Relaxed surfaces of Rb2SiBeO4 (F-43m)

Miller indices refer to the conventional cell with roughly a = 7.5 Å. A slab's termination, or an adsorbate's site, needn't be the most stable one. Unless it was free, the lattice is the bulk crystal's, which may come from another functional.

A (110) slab (4 Be, 16 O, 8 Rb and 4 Si atoms), relaxed in r2SCAN with the first 14 atoms held:
32
Lattice="5.3388 0 0 0 7.5503 0 0 0 26.5641" pbc="T T F"
Rb 2.669 0 11.947
Rb 0 1.888 11.947
Si 2.669 3.775 11.947
O 1.341 4.714 11.947
O 3.997 4.714 11.947
Be 0 5.663 11.947
O 2.669 2.836 13.275
O 0 6.611 13.289
Si 0 0 14.617
O 1.328 0.939 14.617
O 4.011 0.939 14.617
Be 2.669 1.888 14.617
Rb 0 3.775 14.617
Rb 2.669 5.663 14.617
Rb 2.669 6.994 7.281
O 0 6.572 7.988
O 1.326 1.002 9.251
O 4.013 1.002 9.251
Si 0 7.549 9.267
Rb 0 4.08 9.351
Be 2.669 1.635 9.638
O 2.669 2.824 10.607
O 0 6.739 10.677
O 2.669 2.964 15.887
O 0 6.599 15.957
Be 0 5.41 16.926
Rb 2.669 0.305 17.213
Si 2.669 3.774 17.297
O 1.344 4.777 17.313
O 3.995 4.777 17.313
O 2.669 2.796 18.576
Rb 0 3.218 19.283

A (110) slab (4 Be, 16 O, 8 Rb and 4 Si atoms), relaxed in r2SCAN with the first 16 atoms held:
32
Lattice="5.3388 0 0 0 7.5503 0 0 0 25.2498" pbc="T T F"
O 2.669 2.836 10.619
O 0 6.611 10.633
Si 0 0 11.961
O 1.328 0.939 11.961
O 4.011 0.939 11.961
Be 2.669 1.888 11.961
Rb 0 3.775 11.961
Rb 2.669 5.663 11.961
O 2.669 2.836 13.302
O 0 6.611 13.289
Rb 2.669 0 14.63
Rb 0 1.888 14.63
Si 2.669 3.775 14.63
O 1.341 4.714 14.63
O 3.997 4.714 14.63
Be 0 5.663 14.63
Rb 0 3.596 7.063
O 2.669 2.912 7.924
O 0 6.301 7.958
Rb 2.669 0.149 8.9
Si 2.669 3.757 9.281
O 1.348 4.711 9.445
O 3.991 4.711 9.445
Be 0 5.63 9.374
O 0 6.632 16.022
O 2.669 2.929 16.062
Be 2.669 1.671 16.951
O 1.318 1.03 17.242
O 4.02 1.03 17.242
Rb 0 3.744 17.194
Si 0 0.018 17.38
Rb 2.669 5.903 17.591

A (331) slab (6 Be, 24 O, 12 Rb and 6 Si atoms), relaxed in r2SCAN with the first 22 atoms held:
48
Lattice="5.3388 0 0 2.6694 11.6357 0 0 0 27.1458" pbc="T T F"
O 2.669 4.293 11.414
Rb 2.669 9.186 11.625
Be 5.339 7.349 12.058
O 5.339 0.616 12.267
O 3.997 6.426 12.276
O 6.68 6.426 12.276
Si 2.669 5.512 12.491
Rb 5.339 3.674 12.924
O 5.339 8.58 13.146
Rb 2.669 1.837 13.357
Be 0 0 13.791
O 2.669 4.902 13.999
O 4.011 10.712 14.008
O 6.667 10.712 14.008
Si 5.339 9.799 14.224
Rb 2.669 7.961 14.657
O 5.339 1.231 14.879
Rb 5.339 6.124 15.09
Be 2.669 4.287 15.523
O 1.328 3.364 15.74
O 4.011 3.364 15.74
O 5.339 9.189 15.731
Rb 2.669 7.686 7.116
O 5.339 7.329 7.997
O 3.999 9.517 8.835
O 6.679 9.517 8.835
Si 5.339 8.557 9.033
Be 2.669 10.271 9.003
O 5.339 0.019 9.712
Rb 5.339 5.255 9.82
O 1.325 2.189 10.613
O 4.013 2.189 10.613
O 5.339 8.067 10.591
Be 2.669 2.912 10.737
Rb 5.339 11.161 10.747
Si 5.339 1.246 10.763
Si 5.339 2.447 16
Rb 2.669 0.779 16.331
O 2.669 5.646 16.546
Rb 2.669 10.462 16.743
Be 5.339 8.254 16.951
O 5.339 1.748 17.471
O 3.99 7.767 17.493
O 6.687 7.767 17.493
Si 2.669 6.775 17.712
Rb 2.669 3.467 18.359
O 2.669 6.145 19.192
Rb 5.339 6.705 19.785

A (111) slab (6 Be, 24 O, 12 Rb and 6 Si atoms), relaxed in r2SCAN with the first 18 atoms held:
48
Lattice="5.3388 0 0 0 9.2472 0 0 0 28.9775" pbc="T T F"
Rb 2.669 1.541 12.309
Rb 0 6.165 12.309
Be 0 0 13.399
Be 2.669 4.624 13.399
O 0 1.549 13.947
O 1.328 3.849 13.947
O 4.011 3.849 13.947
O 2.669 6.173 13.947
O 1.341 8.473 13.947
O 3.997 8.473 13.947
Si 0 3.082 14.489
Si 2.669 7.706 14.489
Rb 2.669 1.541 15.579
Rb 0 6.165 15.579
O 0 3.082 16.115
O 2.669 7.706 16.115
Rb 0 0 16.668
Rb 2.669 4.624 16.668
Rb 0 3.089 8.036
O 2.669 3.088 9.345
Be 2.669 1.532 9.383
Be 0 6.189 9.389
O 1.316 0.827 9.494
O 4.023 0.827 9.494
O 1.31 5.357 9.457
O 4.029 5.357 9.457
O 0 7.707 9.582
Si 2.669 4.612 9.98
Si 0 0.02 10.052
Rb 2.669 7.7 11.049
Rb 0 3.088 11.388
O 2.669 4.555 11.599
O 0 0.065 11.664
Be 0 3.013 17.742
Be 2.669 7.684 17.851
O 1.34 2.208 18.166
O 3.999 2.208 18.166
O 0 4.562 18.218
O 1.315 6.856 18.22
O 4.023 6.856 18.22
O 2.669 9.204 18.39
Si 0 6.078 18.808
Si 2.669 1.539 18.862
Rb 0 8.93 20.119
Rb 2.669 5.411 20.431
O 0 6.052 20.427
O 2.669 1.758 20.46
Rb 0 3.052 20.681
